Relaxed surfaces of CuNi5Ge2 (I4/mmm)

Miller indices refer to the conventional cell with roughly a = 5.0 Å, c = 7.1 Å. A slab's termination, or an adsorbate's site, needn't be the most stable one. Unless it was free, the lattice is the bulk crystal's, which may come from another functional.

A (101) slab (3 Cu, 6 Ge and 15 Ni atoms), relaxed in r2SCAN with the first 8 atoms held:
24
Lattice="4.9982 0 0 2.4259 4.37 0 0 0 24.3883" pbc="T T F"
Cu 2.572 1.514 11.169
Ni 5.071 1.514 11.169
Ni 3.785 3.699 11.169
Ge 6.284 3.699 11.169
Ni 0.146 0.086 13.219
Ni 2.646 0.086 13.219
Ni 1.359 2.271 13.219
Ge 3.859 2.271 13.219
Ge 3.697 2.176 6.991
Cu 7.367 4.337 6.979
Ni 6.177 2.149 7.153
Ni 4.877 4.357 7.153
Ge 1.275 0.75 9.107
Ni 3.802 0.765 9.11
Ni 5.01 2.949 9.146
Ni 2.514 2.953 9.11
Ge 1.436 0.845 15.287
Ni 3.943 0.854 15.261
Ni 2.66 3.033 15.261
Cu 5.177 3.047 15.273
Ni 2.738 1.612 17.259
Ni 5.243 1.608 17.262
Ni 3.951 3.804 17.262
Ge 6.462 3.804 17.461

A (112) slab (5 Cu, 10 Ge and 25 Ni atoms), relaxed in r2SCAN:
40
Lattice="4.9982 0 0 0 7.1713 0 0 0 26.6301" pbc="T T F"
Ge 3.83 5.317 7.192
Ni 1.319 5.356 7.23
Cu 0.048 0.043 8.246
Ni 0.103 3.613 8.39
Ni 2.616 3.642 8.401
Ni 2.586 7.083 8.403
Ge 1.405 1.792 9.322
Ni 3.878 1.796 9.539
Ge 1.404 5.386 9.604
Ni 3.947 5.385 9.68
Ni 2.739 0.016 10.847
Ni 0.258 0.052 10.781
Ni 0.206 3.551 10.834
Cu 2.688 3.567 10.839
Ge 4.007 1.789 12.041
Ni 1.507 1.793 12.063
Ni 1.492 5.387 12.058
Ge 4.005 5.382 12.102
Cu 0.293 0.013 13.315
Ni 2.792 0.012 13.315
Ni 0.293 3.575 13.315
Ni 2.792 3.582 13.315
Ge 1.579 5.382 14.528
Ge 1.577 1.789 14.589
Ni 4.077 1.793 14.567
Ni 4.092 5.387 14.572
Ni 2.845 0.016 15.783
Ni 0.328 0.052 15.849
Ni 0.38 3.551 15.796
Cu 2.896 3.567 15.791
Ni 1.637 5.385 16.951
Ge 4.18 5.386 17.026
Ni 1.706 1.796 17.092
Ge 4.179 1.792 17.308
Ni 0.483 3.613 18.24
Ni 2.968 3.642 18.229
Ni 2.998 7.083 18.227
Cu 0.538 0.043 18.385
Ge 1.755 5.317 19.438
Ni 4.265 5.356 19.4

A (100) slab (5 Cu, 10 Ge and 25 Ni atoms), relaxed in r2SCAN with the first 12 atoms held:
40
Lattice="5.0709 0 0 0 6.9642 0 0 0 26.8173" pbc="T T F"
Cu 0 0 12.141
Ge 2.535 0 12.141
Ni 0 3.482 12.141
Ge 2.535 3.482 12.141
Ni 1.268 1.741 13.409
Ni 3.803 1.741 13.409
Ni 1.268 5.223 13.409
Ni 3.803 5.223 13.409
Ge 0 0 14.676
Ni 2.535 0 14.676
Ge 0 3.482 14.676
Cu 2.535 3.482 14.676
Cu 0 0 7.041
Ge 2.535 0 7.235
Ni 1.256 1.645 8.406
Ni 3.815 1.645 8.406
Ni 1.256 5.319 8.406
Ni 3.815 5.319 8.406
Ge 0 3.482 9.34
Cu 2.535 3.482 9.454
Ge 0 0 9.646
Ni 2.535 0 9.744
Ni 1.259 1.799 10.883
Ni 3.812 1.799 10.883
Ni 1.259 5.165 10.883
Ni 3.812 5.165 10.883
Ni 1.272 1.8 15.939
Ni 3.799 1.8 15.939
Ni 1.272 5.164 15.939
Ni 3.799 5.164 15.939
Cu 0 0 17.1
Ge 2.535 0 17.145
Ni 0 3.482 17.313
Ge 2.535 3.482 17.518
Ni 1.268 1.647 18.424
Ni 3.803 1.647 18.424
Ni 1.268 5.317 18.424
Ni 3.803 5.317 18.424
Ge 0 0 19.671
Ni 2.535 0 19.666

A (213) slab (7 Cu, 14 Ge and 35 Ni atoms), relaxed in r2SCAN with the first 24 atoms held:
56
Lattice="4.9982 0 0 -2.4259 11.0433 0 0 0 26.3064" pbc="T T F"
Ni 0.22 5.188 11.125
Cu 2.719 5.188 11.125
Ge -0.993 10.71 11.125
Ni 1.506 10.71 11.125
Ni 0.22 1.695 11.937
Ni 2.719 1.695 11.937
Ge -0.993 7.217 11.937
Ni 1.506 7.217 11.937
Ni 1.506 3.724 12.748
Ge 4.005 3.724 12.748
Cu 0.293 9.246 12.748
Ni 2.792 9.246 12.748
Ni 1.506 0.231 13.559
Ge 4.005 0.231 13.559
Ni 0.293 5.753 13.559
Ni 2.792 5.753 13.559
Cu 0.293 2.26 14.37
Ni 2.792 2.26 14.37
Ni -0.92 7.782 14.37
Ge 1.579 7.782 14.37
Ni -0.92 4.289 15.181
Ge 1.579 4.289 15.181
Ni -2.133 9.811 15.181
Ni 0.366 9.811 15.181
Ni 0.056 0.683 7.311
Ni 2.57 0.678 7.3
Ge 3.854 2.755 7.809
Ni 1.362 2.649 7.975
Ni 0.138 4.63 8.747
Ni 2.622 4.633 8.749
Ge 1.421 10.123 8.665
Ni -1.064 10.187 8.761
Ge 1.407 6.653 9.407
Cu 0.127 1.174 9.577
Ni 2.656 1.171 9.555
Ni -1.076 6.652 9.553
Ni 0.214 8.66 10.244
Ni 2.674 8.66 10.236
Ge 1.435 3.179 10.325
Ni 3.932 3.185 10.338
Ge 1.596 0.764 15.984
Ni 4.068 0.767 15.989
Ni 0.345 6.336 16.07
Cu 2.893 6.332 16.079
Ni 2.858 2.786 16.722
Ni 1.669 8.342 16.733
Ni 0.341 2.77 16.786
Ge -0.834 8.377 16.837
Ni 1.699 4.788 17.54
Ni -2.002 10.372 17.545
Ge -0.769 4.826 17.631
Cu 0.514 10.287 17.692
Ni 1.749 1.295 18.314
Ge 4.262 1.214 18.498
Ni 3.152 3.247 18.978
Cu 0.657 3.289 19.141
